Relaxed point defects in CdZn4S5 (I-4)

Each is one defect in a periodic cell, named by the atoms that it adds and removes. Nearby atoms may have rearranged, and its site needn't be the most stable one. Unless it was free, the lattice is the bulk crystal's, which may come from another functional.

One S vacancy (Cd5S24Zn20, charge +2), relaxed in r2SCAN+rVV10:
49
Lattice="0 8.6258 -5.4704 8.6258 0 -5.4704 -4.3129 -4.3129 -8.2057" pbc="T T T"
Zn 1.641 3.451 -16.476
S 3.415 2.575 -15.203
S 0 4.308 -15.051
Zn 2.208 1.082 -14.049
Zn -0.899 2.646 -13.689
Cd 4.338 4.335 -13.651
S 0.901 1.847 -12.406
S 2.483 -3.394 -12.251
S -2.509 3.371 -12.196
S 6.186 3.412 -12.243
S 2.518 5.254 -12.216
Cd -0.027 0.01 -10.986
Zn -3.47 1.658 -10.977
Zn 1.702 3.507 -10.968
Zn 6.969 5.22 -10.963
Zn -1.697 5.114 -10.944
Zn 3.473 6.946 -10.936
Zn 3.238 -2.104 -10.585
Zn 5.398 2.109 -10.601
S -3.394 -2.546 -9.705
S 5.26 -2.457 -9.696
S 3.364 2.428 -9.719
S 5.234 6.09 -9.69
S 0.012 4.312 -9.588
S -1.85 0.948 -9.454
S 1.738 -0.91 -9.425
S 6.878 0.91 -9.433
Zn -2.205 -1.059 -8.535
Zn 0.834 -2.666 -8.16
Zn 5.996 -0.839 -8.176
Zn 2.657 0.827 -8.168
Zn -0.788 2.618 -8.221
Zn 7.818 2.666 -8.213
Cd 4.254 4.287 -8.223
Zn 0.856 5.989 -8.202
S 0.956 1.824 -6.961
S -0.918 6.825 -6.964
S -0.917 -1.829 -6.881
S 4.337 0.008 -6.821
S 6.146 3.378 -6.742
S 2.501 5.241 -6.737
Cd 0.064 0.028 -5.477
Zn 5.12 1.723 -5.453
Zn 1.689 3.466 -5.494
Cd 0.018 8.593 -5.466
S 3.359 2.497 -4.203
S 0.002 4.312 -4.129
S 1.829 -0.964 -4.004
Zn 2.634 0.804 -2.778

One S vacancy (Cd5S24Zn20, charge -2), relaxed in r2SCAN+rVV10:
49
Lattice="0 8.6258 -5.4704 8.6258 0 -5.4704 -4.3129 -4.3129 -8.2057" pbc="T T T"
Zn 1.713 3.293 -16.503
S 3.385 2.523 -15.101
S 0.008 4.261 -15.101
S 5.175 5.926 -14.959
Zn 2.65 0.821 -13.697
Zn -0.86 2.613 -13.683
Cd 4.725 3.707 -13.015
S 0.925 1.801 -12.418
S 4.244 -0.174 -12.277
S 2.566 5.197 -12.285
S 2.467 -3.445 -12.195
S -2.5 3.386 -12.204
Zn 7.186 4.85 -11.493
Zn 4.926 1.866 -11.233
Zn 1.688 3.504 -10.971
Zn 3.516 6.869 -10.995
Zn -3.466 1.697 -10.855
Zn -1.756 5.196 -10.892
Zn 3.475 -1.837 -10.812
Cd -0.072 0.134 -10.797
S 5.364 5.997 -9.878
S -3.382 -2.438 -9.737
S 6.662 1.033 -9.656
S 3.28 2.451 -9.626
S 0.016 4.378 -9.617
S 1.78 -0.946 -9.443
S -1.813 1.144 -9.273
Zn 5.961 -0.817 -8.356
Zn 7.752 2.628 -8.316
Cd 4.325 4.328 -8.314
Zn 0.857 6.082 -8.269
Cd -4.29 -4.253 -8.212
Zn 0.872 -2.693 -8.195
Zn -2.63 -0.772 -8.231
Zn 2.563 0.836 -8.142
Zn -0.957 3.168 -7.743
S -0.953 -1.844 -6.965
S -0.903 6.981 -7.047
S 4.325 0.011 -6.852
S 0.891 1.851 -6.897
S 6.12 3.372 -6.788
S 2.502 5.249 -6.788
Cd -0.057 0.008 -5.48
Zn 5.179 1.699 -5.473
Zn 1.719 3.47 -5.452
S 3.452 2.578 -4.166
S 1.872 -0.882 -4.079
S 0.036 4.361 -4.115
Zn 2.647 0.884 -2.77

One S vacancy (Cd5S24Zn20, charge -1, atomic moments summing to 0.5 μB), relaxed in r2SCAN+rVV10:
49
Lattice="0 8.6258 -5.4704 8.6258 0 -5.4704 -4.3129 -4.3129 -8.2057" pbc="T T T"
Zn 1.755 3.351 -16.452
S 0.024 4.268 -15.093
S 3.436 2.549 -15.045
S 5.176 5.94 -14.984
Zn 2.646 0.833 -13.688
Zn -0.859 2.616 -13.684
Cd 4.831 3.824 -13.066
S 0.923 1.806 -12.414
S 4.278 -0.123 -12.279
S 2.625 5.161 -12.27
S 2.48 -3.421 -12.207
S -2.504 3.386 -12.212
Zn 7.024 4.921 -11.383
Zn 4.998 1.792 -11.122
Zn 1.666 3.498 -10.962
Zn 3.517 6.886 -10.986
Zn -3.494 1.7 -10.896
Zn -1.751 5.196 -10.905
Zn 3.479 -1.809 -10.829
Cd -0.059 0.102 -10.832
S 5.37 6.035 -9.839
S -3.385 -2.459 -9.737
S 3.312 2.484 -9.652
S 6.701 1.007 -9.623
S -0.007 4.364 -9.589
S 1.793 -0.932 -9.451
S -1.837 1.093 -9.324
Zn 5.94 -0.832 -8.335
Zn 7.755 2.633 -8.287
Cd 4.335 4.344 -8.28
Zn 0.861 6.067 -8.259
Cd -4.303 -4.283 -8.227
Zn 0.928 -2.699 -8.201
Zn -2.616 -0.818 -8.228
Zn 2.538 0.871 -8.169
Zn -1.047 3.028 -7.881
S -0.915 -1.862 -6.973
S -0.928 6.915 -7.039
S 4.297 0.029 -6.86
S 0.828 1.891 -6.921
S 6.129 3.383 -6.772
S 2.501 5.251 -6.784
Cd -0.035 -0.003 -5.498
Zn 5.167 1.705 -5.471
Zn 1.705 3.479 -5.464
S 3.419 2.565 -4.181
S -0.026 4.348 -4.165
S 1.864 -0.897 -4.073
Zn 2.652 0.87 -2.768

One Cd vacancy (Cd4S25Zn20, charge -2), relaxed in r2SCAN+rVV10:
49
Lattice="0 8.6258 -5.4704 8.6258 0 -5.4704 -4.3129 -4.3129 -8.2057" pbc="T T T"
Zn 1.733 3.536 -16.485
S 3.392 2.486 -15.164
S 0.006 4.293 -15.064
Zn 2.635 0.853 -13.69
Cd 4.327 4.316 -13.713
Zn -0.944 2.677 -13.623
S 0.917 1.824 -12.426
S 2.641 -3.457 -12.31
S 4.318 -0.003 -12.308
S -2.638 3.457 -12.325
S 6.138 3.402 -12.2
S 2.491 5.239 -12.221
Zn 3.444 -1.778 -11.004
Zn -3.417 1.77 -11.021
Zn -1.742 5.09 -11.028
Zn 7 5.261 -11.009
Cd -0.019 -0.002 -10.949
Zn 5.177 1.68 -10.94
Zn 1.671 3.463 -10.943
Zn 3.471 6.948 -10.942
S 5.261 -2.478 -9.686
S 3.384 2.494 -9.68
S 5.248 6.128 -9.689
S -3.459 -2.644 -9.573
S -0.017 4.328 -9.578
S 1.826 -0.939 -9.488
S -1.845 0.917 -9.47
S 6.803 0.936 -9.459
Zn -2.68 -0.947 -8.282
Zn 0.823 -2.633 -8.224
Zn 6.08 -0.894 -8.157
Zn 2.633 0.837 -8.21
Zn -0.864 2.621 -8.215
Cd 4.329 4.327 -8.2
Zn 7.867 2.589 -8.141
Zn 0.764 6.046 -8.142
S -0.93 -1.805 -6.943
S 0.928 1.817 -6.94
S 4.324 0.008 -6.842
S -0.861 6.952 -6.843
S 6.135 3.379 -6.738
S 2.495 5.243 -6.745
Zn 1.698 3.474 -5.457
Cd -0.006 -0.009 -5.446
Zn 5.261 1.648 -5.397
S 3.397 2.47 -4.212
S -0.005 4.306 -4.098
S 1.833 -0.936 -3.992
Zn 2.549 0.891 -2.67

One Cd vacancy (Cd4S25Zn20, charge -1, atomic moments summing to 0.7 μB), relaxed in r2SCAN+rVV10:
49
Lattice="0 8.6258 -5.4704 8.6258 0 -5.4704 -4.3129 -4.3129 -8.2057" pbc="T T T"
Zn 1.719 3.506 -16.474
S 3.379 2.489 -15.147
S 0.002 4.314 -15.073
Zn 2.614 0.857 -13.676
Zn -0.942 2.676 -13.682
Cd 4.327 4.319 -13.699
S 0.882 1.84 -12.429
S 2.628 -3.464 -12.28
S 4.312 0.002 -12.31
S -2.598 3.451 -12.278
S 6.14 3.398 -12.198
S 2.493 5.241 -12.215
Zn 3.462 -1.767 -10.997
Cd -0.016 -0.004 -10.953
Zn -3.47 1.743 -11.013
Zn -1.727 5.139 -10.999
Zn 6.997 5.251 -11.012
Zn 5.177 1.68 -10.939
Zn 1.671 3.467 -10.945
Zn 3.471 6.947 -10.939
S 5.263 -2.467 -9.665
S 3.381 2.495 -9.686
S 5.249 6.118 -9.689
S -3.452 -2.633 -9.575
S -0.02 4.332 -9.576
S 1.827 -0.945 -9.501
S -1.854 0.93 -9.493
S 6.804 0.925 -9.459
Zn -2.674 -0.931 -8.275
Zn 0.836 -2.628 -8.218
Zn 2.641 0.832 -8.226
Zn -0.865 2.62 -8.213
Cd 4.326 4.318 -8.206
Zn 0.764 6.059 -8.151
Zn 6.107 -0.892 -8.138
Zn 7.839 2.575 -8.144
S -0.924 -1.793 -6.951
S 0.932 1.807 -6.955
S 4.329 -0.005 -6.85
S 2.485 5.234 -6.753
S -0.833 6.965 -6.808
S 6.133 3.381 -6.73
Zn 1.701 3.456 -5.472
Cd 0.001 -0.002 -5.446
Zn 5.263 1.635 -5.435
S 3.418 2.463 -4.225
S -0.002 4.279 -4.1
S 1.833 -0.932 -3.993
Zn 2.545 0.898 -2.69

One Zn vacancy (Cd5S25Zn19, charge -2), relaxed in r2SCAN+rVV10:
49
Lattice="0 8.6258 -5.4704 8.6258 0 -5.4704 -4.3129 -4.3129 -8.2057" pbc="T T T"
Zn 1.703 3.47 -16.412
S 3.382 2.473 -15.158
S -0.005 4.309 -15.061
Zn -0.859 2.654 -13.65
Cd 4.335 4.286 -13.702
Zn 2.681 0.831 -13.615
S 0.913 1.803 -12.404
S 4.346 -0.028 -12.337
S 2.504 -3.386 -12.212
S -2.521 3.403 -12.207
S 6.134 3.381 -12.192
S 2.515 5.219 -12.215
Zn 3.455 -1.61 -10.972
Zn 5.116 1.623 -10.986
Zn -1.637 5.224 -11.002
Zn 6.953 5.165 -10.955
Cd -0.097 0.038 -10.852
Zn -3.374 1.672 -10.886
Zn 1.677 3.454 -10.941
Zn 3.455 6.929 -10.939
S 5.231 -2.509 -9.692
S -3.331 -2.408 -9.67
S 3.376 2.496 -9.659
S 5.246 6.135 -9.682
S -0.002 4.32 -9.561
S 1.797 -0.946 -9.459
S 6.794 0.932 -9.49
S -1.88 0.868 -9.38
Cd -4.256 -4.193 -8.27
Zn -0.895 2.572 -8.259
Zn 6.001 -0.86 -8.246
Zn 2.579 0.844 -8.207
Zn 7.846 2.569 -8.188
Cd 4.328 4.312 -8.192
Zn 0.855 6.014 -8.207
Zn 0.79 -2.611 -8.138
S -1.005 -1.819 -7.018
S 0.903 1.819 -6.924
S -0.925 6.831 -6.936
S 4.308 -0.007 -6.849
S 6.149 3.385 -6.744
S 2.497 5.248 -6.727
Cd -0.078 -0.087 -5.546
Zn 5.179 1.696 -5.474
Zn 1.686 3.448 -5.461
S 3.408 2.501 -4.213
S 0.002 4.324 -4.102
S 1.81 -0.923 -4.024
Zn 2.555 0.877 -2.724

One Zn vacancy (Cd5S25Zn19, charge -1, atomic moments summing to 0.7 μB), relaxed in r2SCAN+rVV10:
49
Lattice="0 8.6258 -5.4704 8.6258 0 -5.4704 -4.3129 -4.3129 -8.2057" pbc="T T T"
Zn 1.7 3.46 -16.427
S 3.384 2.477 -15.156
S -0.005 4.303 -15.066
Zn 2.671 0.82 -13.656
Zn -0.855 2.646 -13.659
Cd 4.316 4.292 -13.691
S 0.928 1.795 -12.413
S 4.333 -0.005 -12.313
S 2.51 -3.392 -12.211
S -2.516 3.378 -12.203
S 6.129 3.395 -12.194
S 2.487 5.235 -12.213
Zn 3.458 -1.632 -10.97
Zn 5.145 1.648 -10.973
Zn -1.682 5.204 -10.992
Zn 6.954 5.168 -10.951
Cd -0.106 0.041 -10.865
Zn -3.397 1.651 -10.897
Zn 1.676 3.453 -10.948
Zn 3.454 6.941 -10.942
S 5.224 -2.503 -9.68
S 3.379 2.496 -9.672
S 5.237 6.129 -9.688
S -3.308 -2.396 -9.634
S -0.013 4.324 -9.579
S 1.794 -0.933 -9.473
S 6.801 0.93 -9.476
S -1.885 0.88 -9.369
Cd -4.259 -4.208 -8.274
Zn 0.805 -2.616 -8.187
Zn 6.002 -0.857 -8.231
Zn 2.587 0.85 -8.21
Zn -0.891 2.586 -8.246
Zn 7.862 2.562 -8.177
Cd 4.332 4.308 -8.193
Zn 0.856 6.008 -8.206
S -0.977 -1.824 -6.989
S 0.906 1.829 -6.934
S -0.921 6.825 -6.935
S 4.305 0.001 -6.849
S 6.154 3.368 -6.751
S 2.5 5.245 -6.732
Cd -0.061 -0.052 -5.526
Zn 5.18 1.693 -5.468
Zn 1.692 3.452 -5.462
S 3.406 2.499 -4.209
S 0.002 4.308 -4.1
S 1.804 -0.922 -4.022
Zn 2.549 0.879 -2.725

One interstitial S atom (Cd5S26Zn20, charge -2), loosely relaxed in r2SCAN+rVV10:
51
Lattice="0 8.6258 -5.4704 8.6258 0 -5.4704 -4.3129 -4.3129 -8.2057" pbc="T T T"
Zn 1.664 3.396 -16.425
S 3.414 2.508 -15.164
S 0.023 4.328 -15.028
Zn 2.571 0.858 -13.757
Cd 4.343 4.434 -13.808
Zn -0.905 2.656 -13.696
S 0.903 1.86 -12.457
S 4.223 -0.014 -12.388
S 6.014 3.364 -12.331
S 2.552 5.25 -12.26
S 2.499 -3.465 -12.236
S -2.522 3.417 -12.207
S 7.431 6.295 -11.953
Zn 4.832 1.816 -11.128
Zn 3.862 6.879 -11.114
Zn 3.416 -1.714 -11.017
Cd 0.01 0.034 -10.97
Zn 1.574 3.572 -10.983
Zn -1.699 5.229 -10.99
Zn -3.423 1.689 -10.935
Zn 6.908 4.681 -10.577
S 5.248 -2.375 -9.773
S 6.532 1.332 -9.795
S 3.177 2.535 -9.703
S -0.06 4.395 -9.566
S -3.274 -2.472 -9.508
S 1.82 -0.926 -9.498
S -1.764 0.967 -9.456
S 5.269 5.925 -9.521
Zn 6.162 -0.629 -8.479
Zn 0.87 -2.608 -8.192
Zn -2.559 -0.793 -8.163
Zn 2.638 0.833 -8.2
Zn -0.845 2.675 -8.185
Zn 7.796 2.391 -8.122
Cd 4.154 4.226 -8.117
Zn 0.59 6.1 -8.063
S 4.478 0.028 -6.999
S -0.845 -1.734 -6.898
S 0.952 1.852 -6.941
S 6.1 3.354 -6.749
S 2.382 5.295 -6.719
Cd -0.103 8.385 -5.624
Zn 5.177 1.653 -5.469
Cd 0.158 0.039 -5.356
Zn 1.706 3.475 -5.448
S 2.34 -0.971 -4.233
S 3.43 2.511 -4.214
S 0.133 4.135 -3.888
S -0.216 -0.428 -2.932
Zn 2.608 0.798 -2.789

One interstitial S atom (Cd5S26Zn20, charge -1, atomic moments summing to 0.7 μB), loosely relaxed in r2SCAN+rVV10:
51
Lattice="0 8.6258 -5.4704 8.6258 0 -5.4704 -4.3129 -4.3129 -8.2057" pbc="T T T"
Zn 1.663 3.425 -16.445
S 3.394 2.477 -15.224
S 0.031 4.313 -15.029
Zn 2.593 0.86 -13.758
Cd 4.223 4.398 -13.836
Zn -0.858 2.609 -13.686
Cd -4.28 4.312 -13.633
S 4.26 -0.006 -12.401
S 0.95 1.837 -12.439
S 6.029 3.484 -12.376
S 2.441 -3.421 -12.256
S 2.476 5.244 -12.256
S -2.384 3.42 -12.124
Zn 4.923 1.847 -11.199
Zn 3.596 6.905 -11.073
Zn 3.352 -1.669 -11.037
Cd -0.03 0.037 -10.986
Zn -3.427 1.665 -11.001
Zn 1.597 3.522 -10.962
Zn -1.645 5.247 -10.908
Zn 6.885 4.862 -10.747
S 5.148 -2.435 -9.817
S 6.562 1.291 -9.759
S 3.257 2.506 -9.73
S 5.26 6.07 -9.696
S -3.268 -2.507 -9.602
S 1.779 -0.903 -9.502
S -1.798 0.968 -9.467
S 0.007 4.386 -9.515
Zn 5.76 -0.587 -8.572
Cd 4.402 4.195 -8.272
Zn 0.821 -2.583 -8.206
Zn -2.563 -0.812 -8.204
Zn 2.515 0.894 -8.209
Zn -0.841 2.658 -8.187
Zn 0.972 6.063 -8.197
Zn 7.808 2.421 -8.121
S -0.883 -1.737 -6.889
S 4.284 0.037 -6.941
S 0.864 1.801 -6.875
S 2.69 5.165 -6.775
S 6.169 3.327 -6.737
S -0.273 6.259 -6.148
Zn 5.128 1.672 -5.511
Zn 1.686 3.491 -5.501
Cd -0.026 -0.002 -5.223
S 3.399 2.506 -4.232
S 2.103 -0.937 -4.102
S 0.07 4.116 -3.934
Zn 2.683 0.842 -2.763
S -0.699 -0.805 -2.697

One interstitial Cd atom (Cd6S25Zn20, charge +2), loosely relaxed in r2SCAN+rVV10:
51
Lattice="0 8.6258 -5.4704 8.6258 0 -5.4704 -4.3129 -4.3129 -8.2057" pbc="T T T"
Cd 4.317 4.313 -18.887
Zn 1.703 3.447 -16.407
S 3.392 2.478 -15.163
S 0.027 4.282 -15.025
Zn 2.606 0.879 -13.684
Zn -0.833 2.623 -13.651
Cd 4.287 4.305 -13.705
S 0.935 1.82 -12.406
S 4.28 -0.008 -12.316
S 2.435 -3.362 -12.176
S -2.445 3.356 -12.158
S 6.132 3.401 -12.237
S 2.487 5.228 -12.212
Zn 5.054 1.753 -11.065
Zn 3.556 6.879 -11.055
Zn 1.691 3.451 -10.953
Zn 3.422 -1.671 -10.931
Cd 0.011 0.018 -10.939
Zn -3.447 1.683 -10.908
Zn -1.685 5.161 -10.917
Zn 6.871 5.063 -10.839
S 5.213 -2.511 -9.716
S 3.391 2.507 -9.687
S 5.227 6.141 -9.668
S -3.354 -2.458 -9.635
S -0.007 4.285 -9.593
S 1.806 -0.924 -9.461
S -1.815 0.91 -9.456
S 6.766 0.971 -9.535
Zn 2.618 0.864 -8.253
Zn 0.878 -2.638 -8.224
Zn 5.825 -0.895 -8.241
Zn -0.865 2.621 -8.221
Zn 7.721 2.795 -8.185
Cd 4.294 4.317 -8.202
Zn 0.904 5.813 -8.185
Zn -2.587 -0.764 -8.106
S -0.94 -1.889 -6.972
S 0.955 1.884 -6.987
S -0.976 6.756 -6.898
S 4.284 0.035 -6.84
S 6.104 3.406 -6.717
S 2.515 5.239 -6.693
Cd 0.025 0.001 -5.727
Zn 5.163 1.704 -5.474
Zn 1.699 3.457 -5.462
S 3.401 2.52 -4.218
S 0.025 4.335 -4.111
S 1.87 -0.976 -4.04
Cd -0.003 -0.006 -2.741
Zn 2.807 0.895 -2.75

One interstitial Cd atom (Cd6S25Zn20, charge +1, atomic moments summing to 0.6 μB), relaxed in r2SCAN+rVV10:
51
Lattice="0 8.6258 -5.4704 8.6258 0 -5.4704 -4.3129 -4.3129 -8.2057" pbc="T T T"
Cd 4.313 4.298 -18.985
Zn 1.691 3.433 -16.419
S 3.387 2.477 -15.169
S 0.031 4.297 -15.026
Zn 2.592 0.863 -13.711
Zn -0.847 2.631 -13.667
Cd 4.31 4.308 -13.731
S 0.923 1.817 -12.423
S 4.247 -0.008 -12.33
S 2.457 -3.385 -12.181
S -2.464 3.366 -12.173
S 6.102 3.368 -12.246
S 2.509 5.21 -12.239
Zn 4.979 1.751 -11.056
Zn 3.596 6.856 -11.062
Zn 1.656 3.468 -10.968
Zn 3.422 -1.674 -10.937
Cd -0.002 0.016 -10.942
Zn -3.446 1.682 -10.913
Zn -1.687 5.175 -10.938
Zn 6.895 5.006 -10.84
S 5.221 -2.492 -9.725
S 3.321 2.526 -9.68
S 5.257 6.094 -9.663
S -3.296 -2.37 -9.56
S 6.652 1.028 -9.59
S -0.005 4.334 -9.587
S 1.801 -0.927 -9.466
S -1.795 0.96 -9.453
Zn 5.893 -0.864 -8.261
Zn 0.874 -2.628 -8.205
Zn 2.616 0.854 -8.241
Zn -0.851 2.661 -8.215
Zn 7.746 2.713 -8.169
Cd 4.278 4.307 -8.199
Zn 0.901 5.898 -8.18
Zn -2.558 -0.715 -8.08
S 0.945 1.862 -6.973
S -0.903 -1.836 -6.929
S 4.308 0.023 -6.86
S -1.013 6.665 -6.863
S 6.098 3.383 -6.733
S 2.502 5.234 -6.688
Cd 0.04 0.019 -5.601
Zn 5.17 1.685 -5.47
Zn 1.693 3.444 -5.458
S 3.402 2.503 -4.216
S 1.994 -1.01 -4.064
S 0.037 4.294 -4.075
Cd -0.004 0.007 -2.744
Zn 2.751 0.888 -2.728

One interstitial Zn atom (Cd5S25Zn21, charge +2), relaxed in r2SCAN+rVV10:
51
Lattice="0 8.6258 -5.4704 8.6258 0 -5.4704 -4.3129 -4.3129 -8.2057" pbc="T T T"
Zn 1.735 3.479 -16.402
S 3.407 2.489 -15.14
S 0.019 4.292 -15.053
S 5.277 6.13 -15.132
Zn 2.686 0.851 -13.679
Cd 4.308 4.317 -13.69
Zn -0.781 2.688 -13.633
S 0.937 1.747 -12.436
S 4.333 0.002 -12.272
S 2.533 -3.384 -12.183
S -2.47 3.343 -12.218
S 6.1 3.418 -12.157
S 2.504 5.25 -12.204
Zn 1.677 3.44 -11.104
Zn 5.257 1.645 -10.965
Zn -1.783 5.199 -11.05
Zn 3.492 -1.703 -10.921
Cd 0.011 -0.021 -10.913
Zn -3.452 1.684 -10.913
Zn 6.98 5.178 -10.925
Zn 3.474 6.931 -10.936
S -3.358 -2.508 -9.658
S 5.283 6.184 -9.701
S 3.364 2.517 -9.625
S 0.005 4.297 -9.554
S 1.829 -0.965 -9.477
S -1.822 0.894 -9.466
S 6.804 0.947 -9.422
Cd -4.3 -4.303 -8.191
Zn 0.871 -2.654 -8.217
Zn -2.632 -0.867 -8.196
Zn 6.013 -0.86 -8.189
Zn 2.665 0.706 -8.184
Zn -1.014 2.58 -8.174
Zn 7.826 2.621 -8.167
Zn 1.771 3.498 -8.223
Cd 4.59 4.383 -8.189
Zn 0.82 6.152 -8.191
S -0.897 -1.818 -6.959
S 0.907 1.793 -6.908
S -0.924 6.817 -6.915
S 4.343 -0.013 -6.812
S 2.508 5.177 -6.759
S 6.205 3.345 -6.675
Cd -0.066 -0.111 -5.356
Zn 5.207 1.66 -5.44
Zn 1.7 3.432 -5.3
S 3.437 2.474 -4.19
S -0.001 4.317 -4.068
S 1.864 -0.9 -3.993
Zn 2.652 0.878 -2.707

One interstitial Zn atom (Cd5S25Zn21, charge +1, atomic moments summing to 0.6 μB), relaxed in r2SCAN+rVV10:
51
Lattice="0 8.6258 -5.4704 8.6258 0 -5.4704 -4.3129 -4.3129 -8.2057" pbc="T T T"
Zn 1.721 3.47 -16.4
S 3.403 2.49 -15.137
S 0.034 4.32 -15.032
Zn 2.669 0.851 -13.675
Cd 4.321 4.31 -13.678
Zn -0.793 2.733 -13.573
S 0.97 1.801 -12.397
S 4.344 -0.031 -12.321
S 2.51 -3.39 -12.195
S -2.524 3.39 -12.192
S 6.136 3.386 -12.189
S 2.514 5.243 -12.192
Zn 5.291 1.598 -10.988
Zn 1.727 3.453 -10.999
Zn -1.806 5.213 -10.994
Zn 3.448 -1.684 -10.941
Cd 0.009 -0.002 -10.943
Zn -3.455 1.689 -10.923
Zn 6.964 5.157 -10.935
Zn 3.484 6.912 -10.917
S -3.366 -2.52 -9.678
S 5.211 -2.466 -9.654
S 3.489 2.416 -9.713
S 5.283 6.15 -9.677
S -0.075 4.334 -9.609
S 1.812 -0.938 -9.471
S -1.822 0.894 -9.481
S 6.845 0.908 -9.432
Zn 0.88 -2.629 -8.191
Zn -2.612 -0.886 -8.222
Zn 6.002 -0.855 -8.187
Zn 2.684 0.754 -8.203
Zn -0.955 2.592 -8.217
Zn 7.806 2.61 -8.184
Zn 1.82 3.539 -8.247
Cd 4.457 4.359 -8.179
Zn 0.851 6.075 -8.162
S -0.914 -1.832 -6.954
S 0.916 1.783 -6.907
S -0.932 6.796 -6.929
S 4.332 -0.019 -6.801
S 6.175 3.359 -6.702
S 2.537 5.302 -6.607
Cd 8.617 0.001 -5.478
Cd -0.012 -0.112 -5.389
Zn 5.19 1.673 -5.45
Zn 1.712 3.458 -5.34
S 3.421 2.468 -4.185
S -0.005 4.309 -4.074
S 1.868 -0.944 -3.972
Zn 2.652 0.845 -2.711

S in place of one Cd atom (Cd4S26Zn20, charge +2), loosely relaxed in r2SCAN+rVV10:
50
Lattice="0 8.6258 -5.4704 8.6258 0 -5.4704 -4.3129 -4.3129 -8.2057" pbc="T T T"
Zn 1.707 3.38 -16.407
S 3.397 2.513 -15.127
S 0.037 4.33 -15.092
S 5.276 6.136 -15.116
Zn -0.845 2.629 -13.769
S 4.32 -4.275 -13.656
Zn 2.582 0.893 -13.663
Cd 4.315 4.328 -13.64
S 0.863 1.859 -12.417
S 2.666 -3.435 -12.3
S 4.312 0.047 -12.329
S -2.61 3.476 -12.287
S 6.159 3.406 -12.205
S 2.482 5.247 -12.201
Cd 0.012 0.005 -10.958
Zn 3.562 -1.619 -10.918
Zn -3.527 1.656 -10.935
Zn 5.172 1.726 -10.929
Zn 1.675 3.476 -10.946
Zn 6.946 5.117 -10.865
Zn -1.662 5.266 -10.943
Zn 3.451 6.925 -10.934
S 3.372 2.496 -9.7
S 5.239 6.122 -9.676
S -3.448 -2.589 -9.582
S -0.039 4.324 -9.583
S 1.843 -0.956 -9.527
S -1.84 0.941 -9.523
S 6.813 0.918 -9.479
Zn 0.886 -2.617 -8.217
Zn -2.614 -0.789 -8.175
Zn 5.99 -0.812 -8.202
Zn 2.634 0.845 -8.249
Zn -0.86 2.618 -8.207
Zn 7.675 2.614 -8.196
Cd 4.282 4.298 -8.21
Zn 0.874 5.981 -8.212
S -0.917 -1.805 -6.994
S 0.933 1.801 -6.985
S -0.916 6.828 -6.878
S 4.3 -0.018 -6.84
S 6.108 3.405 -6.704
S 2.469 5.22 -6.718
Cd 0.001 0.013 -5.499
Zn 5.128 1.688 -5.529
Zn 1.702 3.396 -5.49
S 3.394 2.452 -4.175
S 0.033 4.242 -4.069
S 1.79 -0.95 -4.01
Zn 2.636 0.777 -2.766

S in place of one Cd atom (Cd4S26Zn20, charge +1, atomic moments summing to 0.7 μB), loosely relaxed in r2SCAN+rVV10:
50
Lattice="0 8.6258 -5.4704 8.6258 0 -5.4704 -4.3129 -4.3129 -8.2057" pbc="T T T"
Zn 1.688 3.378 -16.419
S 3.386 2.5 -15.138
S 0.021 4.325 -15.088
Zn -0.86 2.626 -13.751
Zn 2.599 0.877 -13.668
Cd 4.32 4.319 -13.663
S 4.467 -3.979 -13.384
S 0.878 1.846 -12.426
S 4.309 0.014 -12.331
S 2.584 -3.414 -12.233
S -2.559 3.414 -12.222
S 6.14 3.381 -12.208
S 2.49 5.235 -12.207
Cd 0 0.004 -10.96
Zn 6.95 5.169 -10.957
Zn 3.512 -1.641 -10.917
Zn -3.523 1.634 -10.936
Zn 5.165 1.691 -10.941
Zn 1.679 3.465 -10.946
Zn -1.667 5.215 -10.943
Zn 3.452 6.928 -10.937
S -3.41 -2.513 -9.685
S 5.256 -2.5 -9.673
S 3.376 2.485 -9.697
S 5.237 6.113 -9.693
S -0.018 4.32 -9.58
S 1.819 -0.946 -9.505
S -1.833 0.944 -9.508
S 6.796 0.899 -9.482
Zn 0.872 -2.625 -8.207
Zn 6.029 -0.87 -8.185
Zn -2.626 -0.826 -8.223
Zn 2.628 0.842 -8.239
Zn -0.857 2.625 -8.205
Zn 7.698 2.603 -8.227
Cd 4.293 4.3 -8.217
Zn 0.828 6.007 -8.182
S -0.932 -1.817 -6.985
S 0.931 1.803 -6.965
S 4.305 -0.026 -6.854
S -0.917 6.817 -6.913
S 6.12 3.395 -6.724
S 2.479 5.224 -6.731
Cd -0.007 -0.002 -5.49
Zn 5.144 1.673 -5.538
Zn 1.69 3.424 -5.482
S 3.407 2.463 -4.204
S -0.003 4.264 -4.102
S 1.798 -0.954 -4.011
Zn 2.625 0.8 -2.777

S in place of one Zn atom (Cd5S26Zn19, charge +2), loosely relaxed in r2SCAN+rVV10:
50
Lattice="0 8.6258 -5.4704 8.6258 0 -5.4704 -4.3129 -4.3129 -8.2057" pbc="T T T"
Cd 4.302 4.287 -19.088
Zn 1.689 3.46 -16.443
S 3.371 2.522 -15.136
S 0.019 4.28 -15.027
Zn 2.527 0.926 -13.693
Zn -0.883 2.598 -13.679
Cd 4.327 4.363 -13.71
S 0.863 1.833 -12.372
S 2.499 -3.363 -12.204
S 4.169 0.131 -12.246
S -2.496 3.35 -12.165
S 6.121 3.408 -12.222
S 2.538 5.213 -12.171
Cd 0.102 -0.091 -10.999
Zn -3.643 1.705 -11.047
Zn 6.923 5.219 -10.987
Zn 3.46 -1.684 -10.932
Zn 5.196 1.75 -10.898
Zn 1.706 3.447 -10.931
Zn -1.699 5.128 -10.899
Zn 3.468 6.946 -10.937
S 5.262 -2.451 -9.699
S -3.338 -2.42 -9.717
S 3.389 2.487 -9.668
S 5.248 6.14 -9.69
S -0.002 4.269 -9.561
S -1.942 0.734 -9.456
S 6.827 0.931 -9.46
S 1.835 -0.94 -9.444
S -2.648 -0.876 -8.359
Zn 7.657 2.708 -8.261
Zn 0.958 -2.694 -8.213
Zn 5.999 -0.835 -8.194
Zn 2.662 0.849 -8.209
Cd 4.315 4.329 -8.221
Zn 0.865 5.975 -8.193
Zn -0.782 2.723 -8.054
S -0.896 6.848 -6.961
S -0.766 -1.928 -6.883
S 0.944 1.768 -6.939
S 4.32 -0.002 -6.831
S 6.127 3.412 -6.719
S 2.496 5.219 -6.736
Zn 5.189 1.682 -5.495
Zn 1.692 3.441 -5.505
Cd 0.012 -0.006 -5.442
S 3.388 2.484 -4.239
S -0.021 4.29 -4.16
S 1.821 -0.94 -3.972
Zn 2.779 0.798 -2.814
